Relaxed crystal structures

Li2MoP5O15 (P21/m), relaxed in r2SCAN+U+rVV10:
{"group": "P2_1/m", "cell": {"a": 5.204, "b": 14.109, "c": 8.027, "beta": 98.48}, "sites": [["Li", "4f", 0.346, 0.1514, 0.3366], ["Mo", "2a", 0, 0, 0], ["P", "2e", 0.8873, 0.25, 0.4767], ["P", "4f", 0.1663, 0.0905, 0.6533], ["P", "4f", 0.4927, 0.1457, 0.9749], ["O", "2e", 0.0884, 0.25, 0.3625], ["O", "2e", 0.46, 0.25, 0.0427], ["O", "2e", 0.6092, 0.25, 0.4012], ["O", "4f", 0.0745, 0.0106, 0.7527], ["O", "4f", 0.071, 0.6622, 0.3933], ["O", "4f", 0.225, 0.6251, 0.0175], ["O", "4f", 0.2981, 0.069, 0.509], ["O", "4f", 0.3594, 0.1536, 0.7875], ["O", "4f", 0.3406, 0.0847, 0.0808]]}

LiBa3RuMoO9 (P-3m1), relaxed in r2SCAN+U+rVV10:
{"group": "P-3m1", "cell": {"a": 5.793, "c": 14.149}, "sites": [["Li", "1a", 0, 0, 0], ["Li", "1b", 0, 0, 0.5], ["Ru", "2d", "1/3", "2/3", 0.1534], ["Mo", "2d", "1/3", "2/3", 0.3527], ["Ba", "2c", 0, 0, 0.2398], ["Ba", "2d", "1/3", "2/3", 0.915], ["Ba", "2d", "1/3", "2/3", 0.6008], ["O", "6i", 0.4835, 0.5165, 0.2541], ["O", "6i", 0.1736, 0.8264, 0.0859], ["O", "6i", 0.1745, 0.8255, 0.4147]]}

Ba4ZnScRuMoO12 (Pmmn), relaxed in r2SCAN+U+rVV10:
{"group": "Pmmn", "origin": 2, "cell": {"a": 5.726, "b": 8.09, "c": 11.468}, "sites": [["Ru", "2a", 0.25, 0.25, 0.1264], ["Mo", "2a", 0.25, 0.25, 0.6224], ["Sc", "2b", 0.25, 0.75, 0.1226], ["Zn", "2b", 0.25, 0.75, 0.6257], ["Ba", "4e", 0.25, -0.0047, 0.8743], ["Ba", "4e", 0.25, 0.0049, 0.3732], ["O", "4e", 0.25, 0.0071, 0.1259], ["O", "4e", 0.25, 0.0133, 0.624], ["O", "4f", 0.0089, 0.25, 0.0033], ["O", "4f", 0.0098, 0.25, 0.2458], ["O", "4f", 0.0113, 0.25, 0.5066], ["O", "4f", 0.0112, 0.25, 0.7437]]}

Ba4ZnScRuMoO12 (Pmmn), relaxed in HSE06+D3:
{"group": "Pmmn", "origin": 2, "cell": {"a": 5.681, "b": 8.025, "c": 11.376}, "sites": [["Ru", "2a", 0.25, 0.25, 0.1262], ["Mo", "2a", 0.25, 0.25, 0.6223], ["Sc", "2b", 0.25, 0.75, 0.1224], ["Zn", "2b", 0.25, 0.75, 0.6262], ["Ba", "4e", 0.25, -0.0045, 0.8744], ["Ba", "4e", 0.25, 0.0048, 0.373], ["O", "4e", 0.25, 0.0076, 0.1257], ["O", "4e", 0.25, 0.0142, 0.6242], ["O", "4f", 0.0094, 0.25, 0.0036], ["O", "4f", 0.0111, 0.25, 0.2452], ["O", "4f", 0.0122, 0.25, 0.5072], ["O", "4f", 0.0115, 0.25, 0.7436]]}

Ba4ZnScOsMoO12 (Pmmn), relaxed in r2SCAN+U+rVV10:
{"group": "Pmmn", "origin": 2, "cell": {"a": 5.735, "b": 8.1, "c": 11.482}, "sites": [["Os", "2a", 0.25, 0.25, 0.1259], ["Mo", "2a", 0.25, 0.25, 0.6224], ["Sc", "2b", 0.25, 0.75, 0.1227], ["Zn", "2b", 0.25, 0.75, 0.6258], ["Ba", "4e", 0.25, -0.0045, 0.8731], ["Ba", "4e", 0.25, 0.0044, 0.374], ["O", "4e", 0.25, 0.0068, 0.1258], ["O", "4e", 0.25, 0.0135, 0.6239], ["O", "4f", 0.0085, 0.25, 0.0031], ["O", "4f", 0.0092, 0.25, 0.2464], ["O", "4f", 0.0114, 0.25, 0.5068], ["O", "4f", 0.0114, 0.25, 0.7438]]}

Ba4MgScRuMoO12 (Pmmn), relaxed in r2SCAN+U+rVV10:
{"group": "Pmmn", "origin": 2, "cell": {"a": 5.724, "b": 8.087, "c": 11.458}, "sites": [["Ru", "2a", 0.25, 0.25, 0.1273], ["Mo", "2a", 0.25, 0.25, 0.6214], ["Sc", "2b", 0.25, 0.75, 0.1225], ["Mg", "2b", 0.25, 0.75, 0.6256], ["Ba", "4e", 0.25, -0.0038, 0.8748], ["Ba", "4e", 0.25, 0.0038, 0.3727], ["O", "4e", 0.25, 0.0071, 0.1262], ["O", "4e", 0.25, 0.0128, 0.6236], ["O", "4f", 0.0088, 0.25, 0.0037], ["O", "4f", 0.0095, 0.25, 0.2463], ["O", "4f", 0.0109, 0.25, 0.5058], ["O", "4f", 0.0111, 0.25, 0.7434]]}

Ba4CdScRuMoO12 (Pmmn), relaxed in r2SCAN+U+rVV10:
{"group": "Pmmn", "origin": 2, "cell": {"a": 5.806, "b": 8.193, "c": 11.655}, "sites": [["Ru", "2a", 0.25, 0.25, 0.121], ["Mo", "2a", 0.25, 0.25, 0.6282], ["Sc", "2b", 0.25, 0.75, 0.1218], ["Cd", "2b", 0.25, 0.75, 0.625], ["Ba", "4e", 0.25, -0.0042, 0.8779], ["Ba", "4e", 0.25, 0.0047, 0.3688], ["O", "4e", 0.25, 0.0075, 0.1226], ["O", "4e", 0.25, 0.0194, 0.6305], ["O", "4f", 0.0088, 0.25, 0.0006], ["O", "4f", 0.0187, 0.25, 0.2381], ["O", "4f", 0.0185, 0.25, 0.5138], ["O", "4f", 0.0092, 0.25, 0.7466]]}

Ba4CaScRuMoO12 (Pmmn), relaxed in r2SCAN+U+rVV10:
{"group": "Pmmn", "origin": 2, "cell": {"a": 5.816, "b": 8.231, "c": 11.672}, "sites": [["Ru", "2a", 0.25, 0.25, 0.121], ["Mo", "2a", 0.25, 0.25, 0.6276], ["Sc", "2b", 0.25, 0.75, 0.1218], ["Ca", "2b", 0.25, 0.75, 0.6268], ["Ba", "4e", 0.25, -0.0023, 0.879], ["Ba", "4e", 0.25, 0.0021, 0.3669], ["O", "4e", 0.25, 0.0081, 0.1225], ["O", "4e", 0.25, 0.0208, 0.6319], ["O", "4f", 0.0085, 0.25, 0.0006], ["O", "4f", 0.0201, 0.25, 0.2377], ["O", "4f", 0.0189, 0.25, 0.5141], ["O", "4f", 0.0079, 0.25, 0.747]]}

Ba4YZnRuMoO12 (Pmmn), relaxed in r2SCAN+U+rVV10:
{"group": "Pmmn", "origin": 2, "cell": {"a": 5.781, "b": 8.25, "c": 11.614}, "sites": [["Ru", "2a", 0.25, 0.25, 0.1322], ["Mo", "2a", 0.25, 0.25, 0.6179], ["Y", "2b", 0.25, 0.75, 0.1228], ["Zn", "2b", 0.25, 0.75, 0.6241], ["Ba", "4e", 0.25, -0.0083, 0.8689], ["Ba", "4e", 0.25, 0.0058, 0.3759], ["O", "4e", 0.25, 0.0144, 0.1304], ["O", "4e", 0.25, 0.0168, 0.6204], ["O", "4f", 0.0146, 0.25, 0.0117], ["O", "4f", 0.0078, 0.25, 0.2506], ["O", "4f", 0.0109, 0.25, 0.5047], ["O", "4f", 0.0187, 0.25, 0.7385]]}

CuMoO4 (Cmcm), relaxed in r2SCAN+U+rVV10:
{"group": "Cmcm", "cell": {"a": 5.621, "b": 9.119, "c": 5.858}, "sites": [["Cu", "4a", 0, 0, 0], ["Mo", "4c", 0, 0.3623, 0.25], ["O", "8f", 0, 0.2522, 0.0131], ["O", "8g", 0.2333, -0.0188, 0.25]]}

Ba8MgCdSc2Ru2Mo2O24 (Pmm2), relaxed in r2SCAN+U+rVV10:
{"group": "Pmm2", "cell": {"a": 5.767, "b": 8.143, "c": 11.557}, "sites": [["Ru", "1a", 0, 0, 0.121], ["Ru", "1d", 0.5, 0.5, 0.8733], ["Mo", "1a", 0, 0, 0.628], ["Mo", "1d", 0.5, 0.5, 0.3789], ["Sc", "1b", 0, 0.5, 0.1225], ["Sc", "1c", 0.5, 0, 0.8777], ["Mg", "1b", 0, 0.5, 0.6269], ["Cd", "1c", 0.5, 0, 0.3749], ["Ba", "2g", 0, 0.2555, 0.8755], ["Ba", "2g", 0, 0.2465, 0.3723], ["Ba", "2h", 0.5, 0.2476, 0.1227], ["Ba", "2h", 0.5, 0.255, 0.63], ["O", "2e", 0.242, 0, 0.0003], ["O", "2e", 0.2326, 0, 0.2383], ["O", "2e", 0.2317, 0, 0.5132], ["O", "2e", 0.2395, 0, 0.7464], ["O", "2f", 0.2597, 0.5, 0.9964], ["O", "2f", 0.2611, 0.5, 0.7545], ["O", "2f", 0.2614, 0.5, 0.494], ["O", "2f", 0.2598, 0.5, 0.2569], ["O", "2g", 0, 0.2435, 0.1225], ["O", "2g", 0, 0.2373, 0.628], ["O", "2h", 0.5, 0.258, 0.8739], ["O", "2h", 0.5, 0.2697, 0.375]]}

Ba8CaCdSc2Ru2Mo2O24 (Pmm2), relaxed in r2SCAN+U+rVV10:
{"group": "Pmm2", "cell": {"a": 5.811, "b": 8.213, "c": 11.661}, "sites": [["Ru", "1a", 0, 0, 0.1211], ["Ru", "1d", 0.5, 0.5, 0.879], ["Mo", "1a", 0, 0, 0.6279], ["Mo", "1d", 0.5, 0.5, 0.3722], ["Sc", "1b", 0, 0.5, 0.122], ["Sc", "1c", 0.5, 0, 0.8783], ["Ca", "1b", 0, 0.5, 0.6266], ["Cd", "1c", 0.5, 0, 0.3747], ["Ba", "2g", 0, 0.2531, 0.8791], ["Ba", "2g", 0, 0.2451, 0.3675], ["Ba", "2h", 0.5, 0.2465, 0.1222], ["Ba", "2h", 0.5, 0.252, 0.6314], ["O", "2e", 0.2412, 0, 0.0007], ["O", "2e", 0.2312, 0, 0.2381], ["O", "2e", 0.2317, 0, 0.5138], ["O", "2e", 0.2414, 0, 0.7466], ["O", "2f", 0.2584, 0.5, 0.9995], ["O", "2f", 0.2699, 0.5, 0.7623], ["O", "2f", 0.2691, 0.5, 0.486], ["O", "2f", 0.2586, 0.5, 0.2532], ["O", "2g", 0, 0.2421, 0.1226], ["O", "2g", 0, 0.2295, 0.6312], ["O", "2h", 0.5, 0.2577, 0.8775], ["O", "2h", 0.5, 0.2696, 0.3692]]}

Ba4ZnScOsMoO12 (P4/mmm), relaxed in r2SCAN+U+rVV10:
{"group": "P4/mmm", "cell": {"a": 5.73, "c": 8.128}, "sites": [["Os", "1a", 0, 0, 0], ["Sc", "1c", 0.5, 0.5, 0], ["Zn", "1b", 0, 0, 0.5], ["Mo", "1d", 0.5, 0.5, 0.5], ["Ba", "4i", 0, 0.5, 0.2509], ["O", "4j", 0.2435, 0.2435, 0], ["O", "4k", 0.264, 0.264, 0.5], ["O", "2g", 0, 0, 0.2415], ["O", "2h", 0.5, 0.5, 0.2609]]}

Ba4ZnScOsMoO12 (P63mc), relaxed in r2SCAN+U+rVV10:
{"group": "P6_3mc", "cell": {"a": 5.77, "c": 18.985}, "sites": [["Zn", "2b", "1/3", "2/3", 0.0668], ["Os", "2a", 0, 0, 0.1842], ["Sc", "2a", 0, 0, 0.3277], ["Mo", "2b", "1/3", "2/3", 0.4474], ["Ba", "2a", 0, 0, 0.009], ["Ba", "2b", "1/3", "2/3", 0.2495], ["Ba", "2b", "1/3", "2/3", 0.6387], ["Ba", "2b", "1/3", "2/3", 0.8689], ["O", "6c", 0.5078, 0.4922, -0.0012], ["O", "6c", 0.1619, 0.8381, 0.1268], ["O", "6c", 0.8454, 0.1546, 0.2506], ["O", "6c", 0.1761, 0.8239, 0.3832]]}
